Relaxed structures: Pm-3m YMg(110) on Fd-3m LaPt2(110)

2 cells of YMg(110) on 1 of LaPt2(110), with [1-10] along [1-10]; the film is strained by +2.6% and +2.6% in the plane and −1.0% along its normal. The learned potential PET-MAD placed the film on the substrate, for up to three pairs of terminations. DFT then relaxed up to 6 Å on each side of the interface, with the rest of the substrate held and the rest of the film rigid, and the same atoms of each slab alone.

The interface (10 La, 10 Mg, 20 Pt and 10 Y atoms), relaxed in r2SCAN+rVV10:
50
Lattice="5.516 0 0 0 7.8008 0 0 0 38.4" pbc="T T F"
La 0.001 2.164 6.668
La 2.754 7.602 6.679
Pt 1.381 4.878 7.181
Pt 4.142 4.871 7.183
Pt 2.76 2.642 7.831
Pt 5.515 7.112 7.832
Pt 1.388 0.97 9.481
Pt 4.144 0.982 9.48
La 0.007 3.845 9.629
La 2.763 5.903 9.626
Pt 2.761 2.897 10.902
Pt 0.002 6.853 10.897
La 2.758 0 12.28
La 0 1.95 12.28
Pt 1.379 4.875 12.28
Pt 4.137 4.875 12.28
Pt 2.758 2.925 13.659
Pt 0 6.826 13.659
Pt 1.385 0.972 15.03
Pt 4.143 0.978 15.034
La 5.506 3.88 15.06
La 2.778 5.869 15.057
Pt 2.757 2.912 16.374
Pt 0.007 6.84 16.374
Pt 1.386 4.878 17.703
Pt 4.144 4.875 17.825
La 5.448 2.084 17.933
La 2.837 7.669 17.926
Pt 2.565 2.773 19.09
Pt 0.207 6.982 19.09
Y 1.389 4.879 20.589
Y 1.389 0.978 21.073
Mg 4.096 2.947 21.186
Mg 4.197 6.815 21.187
Mg 1.385 3.01 23.697
Mg 1.388 6.752 23.698
Y 4.145 4.882 23.812
Y 4.144 0.981 23.87
Y 1.387 0.98 26.452
Mg 4.145 2.93 26.452
Y 1.387 4.881 26.452
Mg 4.145 6.831 26.452
Y 4.147 0.981 29.131
Mg 1.394 2.931 29.054
Y 4.147 4.881 29.131
Mg 1.394 6.831 29.054
Y 1.389 0.98 31.6
Y 1.389 4.881 31.6
Mg 4.148 2.932 31.761
Mg 4.148 6.832 31.761

The strained slab of Pm-3m YMg(110) alone (10 Mg and 10 Y atoms), relaxed in r2SCAN+rVV10:
20
Lattice="5.516 0 0 0 7.8008 0 0 0 24" pbc="T T F"
Mg 4.165 2.929 6.688
Mg 4.167 6.83 6.683
Y 1.411 0.972 6.857
Y 1.408 4.888 6.859
Y 4.172 0.978 9.318
Y 4.175 4.884 9.318
Mg 1.419 2.928 9.406
Mg 1.42 6.83 9.413
Y 1.389 0.981 12.008
Mg 4.146 2.931 12.008
Y 1.389 4.881 12.008
Mg 4.146 6.832 12.008
Mg 1.396 2.932 14.61
Mg 1.396 6.832 14.61
Y 4.149 0.982 14.687
Y 4.149 4.882 14.687
Y 1.39 0.981 17.156
Y 1.39 4.881 17.156
Mg 4.149 2.932 17.317
Mg 4.149 6.833 17.317

The interface (10 La, 10 Mg, 20 Pt and 10 Y atoms), relaxed in r2SCAN+rVV10:
50
Lattice="5.516 0 0 0 7.8008 0 0 0 38.4" pbc="T T F"
Pt 2.762 3.318 6.532
La 2.757 6.129 7.285
La 5.515 3.688 7.374
Pt 1.363 0.923 7.939
Pt 4.154 0.925 7.938
Pt 0.002 6.496 8.655
Pt 2.758 2.93 9.116
Pt 1.375 4.888 10.378
Pt 4.144 4.886 10.378
La 2.758 7.682 10.416
La 5.514 1.973 10.462
Pt 2.758 2.925 11.786
Pt 0 6.826 11.786
Pt 1.379 0.975 13.165
Pt 4.137 0.975 13.165
La 0 3.9 13.165
La 2.758 5.851 13.165
Pt 2.758 2.938 14.506
Pt 0 6.863 14.584
La 2.756 0.01 15.916
La 5.514 1.83 15.871
Pt 1.387 4.894 15.878
Pt 4.129 4.894 15.878
Pt 2.759 2.882 17.229
Pt 5.515 6.767 17.487
La 0.003 3.808 18.334
La 2.759 5.937 18.554
Pt 1.381 0.971 18.886
Pt 4.133 0.972 18.888
Pt 2.756 3.093 19.99
Y 5.512 6.919 20.729
Mg 2.753 0.702 21.271
Y 5.508 2.62 21.254
Mg 2.749 4.986 21.66
Mg 5.51 0.777 23.848
Mg 5.51 4.901 23.829
Y 2.752 2.761 23.921
Y 2.752 6.867 24.062
Mg 2.751 0.899 26.611
Y 5.508 2.849 26.611
Mg 2.751 4.799 26.611
Y 5.508 6.749 26.611
Mg 0 0.899 29.213
Mg 0 4.8 29.213
Y 2.753 2.85 29.291
Y 2.753 6.75 29.291
Y 5.51 2.849 31.759
Y 5.51 6.749 31.759
Mg 2.753 0.9 31.92
Mg 2.753 4.8 31.92

The interface (10 La, 10 Mg, 20 Pt and 10 Y atoms), relaxed in r2SCAN+rVV10:
50
Lattice="5.516 0 0 0 7.8008 0 0 0 38.4" pbc="T T F"
Pt 2.758 3.145 6.711
Pt 5.511 6.63 6.701
La 5.513 3.678 7.222
La 2.752 6.09 7.216
Pt 1.379 0.981 7.995
Pt 4.133 0.978 7.996
Pt 2.758 2.953 9.311
Pt 0.004 6.793 9.301
La 5.511 2.036 10.558
Pt 1.38 4.877 10.636
Pt 4.142 4.875 10.635
La 2.756 7.716 10.559
Pt 2.758 2.925 11.991
Pt 0 6.826 11.991
Pt 1.379 0.975 13.37
Pt 4.137 0.975 13.37
La 0 3.9 13.37
La 2.758 5.851 13.37
Pt 0.001 6.815 14.73
Pt 2.759 2.915 14.752
La 0 1.916 16.036
La 2.758 0.119 16.057
Pt 1.377 4.865 16.081
Pt 4.143 4.865 16.081
Pt 0.003 6.852 17.509
Pt 2.761 2.993 17.653
La 2.763 6.011 18.523
La 0.005 3.761 18.662
Pt 1.374 0.964 19.044
Pt 4.151 0.966 19.044
Mg 0.007 6.273 20.792
Y 2.765 3.348 20.855
Mg 0.007 1.649 21.247
Y 2.765 0.004 21.373
Y 0.01 3.964 23.51
Mg 2.768 2.007 23.848
Mg 2.769 5.731 23.815
Y 0.01 0.009 23.927
Mg 0.01 1.929 26.446
Y 2.768 3.88 26.446
Mg 0.01 5.83 26.446
Y 2.768 7.78 26.446
Mg 2.775 1.93 29.048
Mg 2.775 5.83 29.048
Y 0.011 3.88 29.125
Y 0.011 7.781 29.125
Y 2.769 3.879 31.594
Y 2.769 7.78 31.594
Mg 0.012 1.93 31.755
Mg 0.012 5.831 31.755
